Relaxed structures: Fm-3m Al(111) on Imm2 Cu2GeTe3(101)

7 cells of Al(111) on 1 of Cu2GeTe3(101), with [2-31] along [11-1]; the film is strained by −2.2% and −2.3% in the plane and +2.0% along its normal. The learned potential PET-MAD placed the film on the substrate, for up to three pairs of terminations. DFT then relaxed up to 6 Å on each side of the interface, with the rest of the substrate held and the rest of the film rigid, and the same atoms of each slab alone.

The interface (Al42Cu8Ge4Te12), relaxed in r2SCAN+rVV10:
66
Lattice="7.2717 0 0 3.63 6.3009 0 0 0 38.4" pbc="T T F"
Te 7.251 0.052 6.547
Te 3.593 2.085 6.527
Te 7.313 4.241 6.52
Ge 4.849 4.207 7.338
Cu 4.845 0.038 7.427
Cu 8.465 2.137 7.422
Te 1.265 2.162 9.984
Te 8.396 6.283 9.987
Te 4.787 4.301 10.075
Ge 6.072 2.075 10.817
Cu 2.389 0.084 10.903
Cu 9.637 4.272 10.903
Te 2.487 0.026 13.437
Te 9.637 4.156 13.438
Te 6.005 2.201 13.537
Cu 3.585 2.119 14.334
Cu 7.278 4.262 14.344
Ge 3.641 6.278 14.267
Te 3.532 2.064 16.895
Te 7.356 4.265 16.906
Te 7.184 0.163 16.997
Ge 4.84 4.207 17.773
Cu 4.752 0.082 18.147
Cu 8.468 2.216 18.158
Al 1.653 0.69 20.174
Al 4.295 1.59 20.182
Al 6.878 2.514 20.168
Al 2.205 3.386 20.2
Al 7.375 5.216 20.191
Al 9.965 6.084 20.179
Al 4.785 4.299 20.274
Al 4.774 0.099 22.538
Al 7.37 1.006 22.52
Al 2.688 1.899 22.538
Al 7.889 3.693 22.541
Al 5.294 2.794 22.581
Al 3.206 4.602 22.583
Al 5.81 5.507 22.579
Al 3.204 0.402 24.905
Al 5.8 1.302 24.905
Al 8.396 2.202 24.905
Al 3.721 3.102 24.905
Al 6.317 4.002 24.905
Al 8.913 4.902 24.905
Al 4.238 5.803 24.905
Al 1.645 0.702 27.247
Al 4.242 1.602 27.247
Al 6.838 2.502 27.247
Al 2.162 3.402 27.247
Al 4.758 4.302 27.247
Al 7.355 5.202 27.247
Al 9.951 6.103 27.247
Al 4.759 0.095 29.584
Al 7.356 0.995 29.584
Al 2.68 1.896 29.584
Al 5.276 2.796 29.584
Al 7.872 3.696 29.584
Al 3.197 4.596 29.584
Al 5.793 5.496 29.584
Al 3.196 0.394 31.944
Al 5.792 1.294 31.944
Al 8.388 2.194 31.944
Al 3.713 3.094 31.944
Al 6.309 3.994 31.944
Al 8.905 4.894 31.944
Al 4.23 5.795 31.944

The strained slab of Fm-3m Al(111) alone (Al42), relaxed in r2SCAN+rVV10:
42
Lattice="7.2717 0 0 3.63 6.3009 0 0 0 25.6" pbc="T T F"
Al 1.673 0.694 6.931
Al 4.271 1.595 6.936
Al 6.867 2.497 6.936
Al 2.192 3.394 6.936
Al 4.789 4.293 6.934
Al 7.382 5.196 6.937
Al 9.981 6.096 6.939
Al 4.796 0.106 9.291
Al 7.393 1.005 9.29
Al 2.717 1.907 9.289
Al 5.314 2.806 9.29
Al 7.912 3.705 9.291
Al 3.234 4.604 9.291
Al 5.829 5.507 9.29
Al 3.232 0.41 11.631
Al 5.829 1.31 11.631
Al 8.425 2.21 11.631
Al 3.749 3.11 11.631
Al 6.345 4.01 11.631
Al 8.942 4.911 11.631
Al 4.266 5.811 11.631
Al 1.674 0.71 13.972
Al 4.27 1.61 13.972
Al 6.866 2.51 13.972
Al 2.191 3.41 13.972
Al 4.787 4.311 13.972
Al 7.383 5.211 13.972
Al 9.979 6.111 13.972
Al 4.788 0.103 16.31
Al 7.384 1.004 16.31
Al 2.708 1.904 16.31
Al 5.305 2.804 16.31
Al 7.901 3.704 16.31
Al 3.225 4.604 16.31
Al 5.822 5.504 16.31
Al 3.224 0.402 18.669
Al 5.82 1.302 18.669
Al 8.417 2.202 18.669
Al 3.741 3.103 18.669
Al 6.337 4.003 18.669
Al 8.934 4.903 18.669
Al 4.258 5.803 18.669
